Relaxed point defects in Sr6YRhB6O18 (R-3)

Each is one defect in a periodic cell, named by the atoms that it adds and removes. Nearby atoms may have rearranged, and its site needn't be the most stable one. Unless it was free, the lattice is the bulk crystal's, which may come from another functional.

Be in place of one B atom (B23BeO72Rh4Sr24Y4, charge -1), loosely relaxed in r2SCAN:
128
Lattice="-6.1157 -10.5927 0 6.1157 -10.5927 0 0 -7.0618 12.1542" pbc="T T T"
Y -6.083 -10.545 0.009
Sr 0.564 -17.254 0.284
Sr -2.973 -13.113 0.283
Sr 2.369 -12.035 0.283
O -1.254 -15.386 0.495
O 1.743 -14.542 0.52
O -0.482 -12.39 0.52
B 0.477 -9.102 0.838
B -2.011 -6.433 0.846
B 1.501 -5.608 0.846
O 0.754 -19.533 1.271
O 1.499 -9.853 1.336
O -3.176 -6.921 1.349
O 1.646 -4.34 1.323
O -4.95 -11.962 1.404
O 4.38 -10.906 1.406
Rh 0.001 -14.12 1.524
O -1.602 -18.333 1.627
O -0.605 -8.748 1.631
O 1.702 -6.713 1.648
O -1.153 -5.681 1.632
O 4.444 -13.283 1.703
O -2.911 -10.743 1.713
Be -0.471 -19.178 2.145
B 4.597 -12.021 2.198
B -4.098 -11.209 2.198
O 0.483 -15.849 2.53
O -1.747 -13.702 2.527
O 1.259 -12.835 2.535
Sr -2.335 -16.256 2.723
Sr 2.967 -15.121 2.76
Sr -0.61 -11.042 2.763
Y -0.024 -7.069 3.036
Sr 2.274 -19.109 3.296
Sr 3.2 -9.524 3.291
Sr 0.617 -3.077 3.315
O -0.43 -19.475 3.648
O 4.863 -11.87 3.555
O -4.376 -11.047 3.555
B 0.485 -16.159 3.887
B -2.019 -13.539 3.88
B 1.533 -12.665 3.89
O 1.522 -16.89 4.385
O -3.187 -14.029 4.38
O 1.673 -11.402 4.375
O 1.165 -8.405 4.428
O -1.786 -7.428 4.428
O 0.574 -5.381 4.438
Rh 0.005 -21.192 4.587
O -2.94 -17.736 4.748
O -0.596 -15.813 4.68
O 4.581 -14.877 4.732
O 1.759 -13.779 4.686
O -1.164 -12.785 4.672
O -1.632 -9.8 4.748
B -1.539 -8.53 5.228
B 2.011 -7.658 5.229
B -0.503 -5.022 5.228
O 0.475 -22.986 5.577
O -1.746 -20.756 5.588
O 1.299 -19.928 5.593
Sr -0.599 -18.132 5.792
Sr 3.775 -12.665 5.799
Sr -3.152 -11.604 5.793
Y -0.001 -14.13 6.073
Sr 3.134 -16.664 6.347
Sr -3.748 -15.582 6.338
Sr 0.624 -10.142 6.342
O -1.275 -8.355 6.588
O 1.733 -7.514 6.587
O -0.5 -5.332 6.585
B 0.497 -23.264 6.933
B -2.015 -20.595 6.939
B 1.541 -19.751 6.948
O 1.66 -18.485 7.437
O -4.586 -13.401 7.443
O 2.936 -10.506 7.437
O 1.169 -15.48 7.476
O -1.752 -14.461 7.478
O 0.584 -12.436 7.474
Rh -0.008 -7.065 7.593
O -0.576 -22.883 7.731
O -1.161 -19.842 7.731
O 1.769 -20.858 7.751
O -1.666 -16.835 7.785
O 3.174 -14.204 7.776
O -1.523 -11.335 7.777
B -1.532 -15.572 8.278
B 2.014 -14.72 8.27
B -0.493 -12.077 8.27
O 4.365 -17.211 8.593
O -4.865 -16.36 8.57
O 0.487 -8.796 8.592
Sr -0.621 -25.174 8.844
Sr -3.135 -18.67 8.844
Sr 3.766 -19.731 8.854
Y 0.006 -21.195 9.123
Sr 0.611 -17.2 9.4
Sr -2.977 -13.118 9.399
Sr 2.359 -12.047 9.389
O -1.273 -15.41 9.637
O 1.737 -14.563 9.624
O -0.484 -12.383 9.628
B -4.583 -16.216 9.926
B 4.097 -17.057 9.954
B 0.492 -9.099 9.954
O 2.94 -17.584 10.445
O -4.448 -14.955 10.424
O 1.523 -9.846 10.444
O 1.165 -22.54 10.532
O -1.76 -21.492 10.504
O 0.582 -19.496 10.517
Rh -0.007 -14.12 10.629
O -4.347 -17.337 10.702
O 4.944 -16.295 10.736
O -0.585 -8.746 10.743
O -1.665 -23.863 10.785
O 3.179 -21.279 10.824
O -1.515 -18.381 10.833
B -1.524 -22.607 11.295
B 2.014 -21.784 11.323
B -0.491 -19.136 11.318
O 0.484 -15.847 11.639
O -1.741 -13.676 11.646
O 1.25 -12.835 11.639
Sr -2.44 -16.186 11.925
Sr 2.988 -15.114 11.899
Sr -0.61 -11.015 11.882

Be in place of one B atom (B23BeO72Rh4Sr24Y4, charge +1), loosely relaxed in r2SCAN:
128
Lattice="-6.1157 -10.5927 0 6.1157 -10.5927 0 0 -7.0618 12.1542" pbc="T T T"
Sr 0.734 -17.073 0.245
Sr -2.975 -13.124 0.261
Sr 2.335 -12.02 0.272
O -1.272 -15.407 0.544
O 1.738 -14.536 0.519
O -0.493 -12.358 0.53
B 0.563 -9.103 0.86
B -2.004 -6.442 0.869
B 1.577 -5.634 0.858
O 0.379 -19.369 1.097
O -0.959 -18.637 1.2
O 1.627 -9.811 1.344
O -4.952 -11.915 1.372
O -3.152 -6.976 1.373
O 1.687 -4.372 1.371
Rh -0.009 -14.092 1.536
O 4.404 -13.019 1.538
O 4.641 -10.62 1.61
O 1.853 -6.75 1.644
O -3.025 -10.536 1.72
O -0.512 -8.758 1.66
O -1.167 -5.658 1.656
Be -0.697 -19.868 2.185
B 4.658 -11.892 2.237
B -4.136 -11.158 2.203
O 0.491 -15.816 2.536
O -1.746 -13.613 2.537
O 1.242 -12.806 2.54
Sr -2.385 -16.093 2.824
Sr 2.966 -15.075 2.773
Sr -0.678 -11.023 2.794
Y -0.004 -7.044 3.034
Sr 2.264 -19.071 3.349
Sr 0.652 -3.071 3.339
Sr 3.003 -9.642 3.516
O -0.532 -19.564 3.642
O 4.832 -11.925 3.601
O -4.429 -11.062 3.559
B 0.477 -16.145 3.889
B -2.012 -13.498 3.904
B 1.486 -12.674 3.905
O 1.502 -16.892 4.385
O -3.164 -14.06 4.372
O 1.575 -11.415 4.42
O -1.767 -7.404 4.403
O 0.609 -5.371 4.44
O 1.094 -8.399 4.483
Rh -0.046 -21.245 4.638
O -2.965 -17.786 4.688
O -0.611 -15.803 4.676
O 4.61 -14.874 4.707
O 1.743 -13.788 4.682
O -1.18 -12.756 4.713
O -1.705 -9.776 4.75
B -1.538 -8.506 5.212
B 1.98 -7.638 5.235
B -0.481 -5.019 5.222
O 0.485 -23.008 5.604
O -1.782 -20.834 5.626
O 1.226 -19.934 5.59
Sr -0.635 -18.127 5.786
Sr -3.164 -11.587 5.834
Sr 3.762 -12.731 5.862
Y -0.008 -14.134 6.1
Sr 3.132 -16.663 6.345
Sr -3.76 -15.552 6.389
Sr 0.56 -10.165 6.391
O -1.257 -8.333 6.566
O 1.751 -7.448 6.587
O -0.492 -5.323 6.581
B 1.499 -19.756 6.94
B 0.492 -23.27 6.965
B -2.043 -20.615 6.972
O 1.645 -18.49 7.417
O 1.166 -15.483 7.48
O -1.752 -14.448 7.497
O -4.592 -13.399 7.484
O 0.593 -12.462 7.496
O 2.904 -10.495 7.478
Rh -0.003 -7.057 7.579
O -0.59 -22.89 7.749
O 1.734 -20.865 7.74
O -1.176 -19.841 7.727
O -1.653 -16.824 7.785
O 3.185 -14.235 7.8
O -1.502 -11.34 7.8
B -1.516 -15.564 8.283
B 2.015 -14.739 8.278
B -0.479 -12.098 8.291
O 4.345 -17.247 8.556
O -4.863 -16.361 8.602
O 0.513 -8.799 8.558
Sr 3.724 -19.744 8.815
Sr -3.134 -18.65 8.828
Sr -0.606 -25.172 8.86
Y -0.021 -21.191 9.127
Sr 0.607 -17.22 9.369
Sr -2.962 -13.103 9.394
Sr 2.367 -12.06 9.4
O -1.237 -15.411 9.64
O 1.743 -14.584 9.637
O -0.471 -12.401 9.651
B 4.093 -17.09 9.908
B -4.56 -16.181 9.946
B 0.486 -9.152 9.892
O 2.941 -17.588 10.441
O -4.419 -14.925 10.44
O 1.189 -22.497 10.512
O -1.762 -21.509 10.55
O 0.586 -19.501 10.536
O 1.506 -9.855 10.45
Rh 0.016 -14.131 10.648
O -4.318 -17.299 10.742
O 4.97 -16.361 10.689
O -0.624 -8.809 10.661
O -1.662 -23.882 10.826
O 3.192 -21.229 10.841
O -1.525 -18.399 10.818
B -1.537 -22.628 11.336
B 2.026 -21.736 11.31
B -0.495 -19.133 11.318
O 0.516 -15.874 11.651
O -1.724 -13.664 11.669
O 1.274 -12.845 11.664
Sr 2.999 -15.156 11.789
Sr -2.305 -16.181 11.882
Sr -0.614 -11.057 11.865
Y 0.039 -7.184 11.96

Be in place of one B atom (B23BeO72Rh4Sr24Y4, atomic moments summing to 1 μB), loosely relaxed in r2SCAN:
128
Lattice="-6.1157 -10.5927 0 6.1157 -10.5927 0 0 -7.0618 12.1542" pbc="T T T"
Sr 0.574 -17.251 0.281
Sr -2.981 -13.118 0.282
Sr 2.369 -12.038 0.273
O -1.255 -15.398 0.503
O 1.737 -14.54 0.518
O -0.492 -12.394 0.522
B 0.466 -9.099 0.844
B -2.006 -6.427 0.845
B 1.494 -5.613 0.845
O 0.752 -19.538 1.276
O 1.486 -9.857 1.34
O -3.173 -6.912 1.348
O 1.643 -4.346 1.322
O -4.971 -11.96 1.419
O 4.392 -10.887 1.406
Rh -0.005 -14.12 1.524
O -0.617 -8.747 1.636
O 1.697 -6.719 1.647
O -1.15 -5.674 1.635
O -1.634 -18.374 1.681
O 4.448 -13.268 1.706
O -2.938 -10.728 1.739
Be -0.488 -19.224 2.115
B 4.612 -12.005 2.186
B -4.13 -11.192 2.197
O 0.48 -15.847 2.527
O -1.751 -13.708 2.528
O 1.252 -12.836 2.529
Sr -2.352 -16.264 2.726
Sr 2.966 -15.121 2.752
Sr -0.615 -11.039 2.763
Y -0.024 -7.067 3.037
Sr 3.13 -9.521 3.267
Sr -3.774 -8.481 3.272
Sr 0.595 -3.125 3.286
O 4.887 -11.854 3.55
O -0.382 -19.564 3.636
O -4.421 -10.988 3.562
B 0.471 -16.158 3.883
B -2.027 -13.524 3.877
B 1.526 -12.677 3.884
O 1.492 -16.912 4.381
O -3.209 -13.987 4.374
O 1.677 -11.416 4.375
O 1.16 -8.409 4.431
O -1.778 -7.404 4.438
O 0.588 -5.388 4.441
Rh 0.002 -21.183 4.587
O -0.609 -15.802 4.676
O 4.602 -14.864 4.727
O 1.748 -13.794 4.678
O -1.166 -12.777 4.671
O -1.652 -9.781 4.74
O -2.91 -17.792 4.755
B -1.54 -8.516 5.231
B 2.019 -7.674 5.231
B -0.493 -5.024 5.228
O 0.437 -22.904 5.566
O -1.71 -20.829 5.581
O 1.269 -19.925 5.59
Sr -0.581 -18.074 5.824
Sr 3.73 -12.704 5.816
Sr -3.114 -11.602 5.814
Y -0.006 -14.122 6.075
Sr 3.129 -16.665 6.349
Sr -3.75 -15.577 6.335
Sr 0.614 -10.141 6.343
O -1.27 -8.353 6.588
O 1.738 -7.504 6.583
O -0.502 -5.331 6.584
B 0.488 -23.22 6.93
B -1.991 -20.61 6.936
B 1.524 -19.755 6.952
O 1.648 -18.487 7.427
O -4.582 -13.361 7.387
O 2.95 -10.509 7.408
O 1.155 -15.485 7.469
O -1.759 -14.455 7.475
O 0.591 -12.436 7.47
Rh -0.005 -7.061 7.582
O -0.584 -22.876 7.729
O 1.759 -20.864 7.743
O -1.146 -19.84 7.706
O -1.66 -16.828 7.782
O 3.165 -14.219 7.772
O -1.513 -11.333 7.773
B -1.532 -15.564 8.276
B 2 -14.727 8.266
B -0.486 -12.08 8.266
O 4.369 -17.213 8.594
O -4.869 -16.353 8.567
O 0.492 -8.79 8.587
Sr -0.634 -25.171 8.849
Sr -3.128 -18.669 8.84
Sr 3.763 -19.732 8.854
Y 0.007 -21.188 9.141
Sr 0.611 -17.19 9.415
Sr -2.973 -13.11 9.396
Sr 2.355 -12.055 9.397
O -1.275 -15.403 9.634
O 1.728 -14.569 9.62
O -0.483 -12.388 9.623
B -4.581 -16.206 9.922
B 0.494 -9.1 9.946
B 4.097 -17.058 9.954
O 2.94 -17.582 10.447
O -4.45 -14.947 10.423
O 1.523 -9.846 10.439
O 1.165 -22.538 10.533
O -1.759 -21.5 10.513
O 0.578 -19.491 10.525
Rh -0.007 -14.121 10.635
O -4.345 -17.329 10.695
O 4.944 -16.297 10.738
O -0.584 -8.747 10.737
O -1.667 -23.873 10.794
O 3.179 -21.273 10.825
O -1.522 -18.379 10.836
B -1.526 -22.618 11.302
B 2.015 -21.78 11.322
B -0.499 -19.133 11.322
O 0.477 -15.845 11.645
O -1.741 -13.669 11.646
O 1.247 -12.835 11.637
Sr -2.425 -16.18 11.909
Sr 2.985 -15.112 11.903
Sr -0.611 -11.025 11.87
Y -6.078 -17.612 12.137
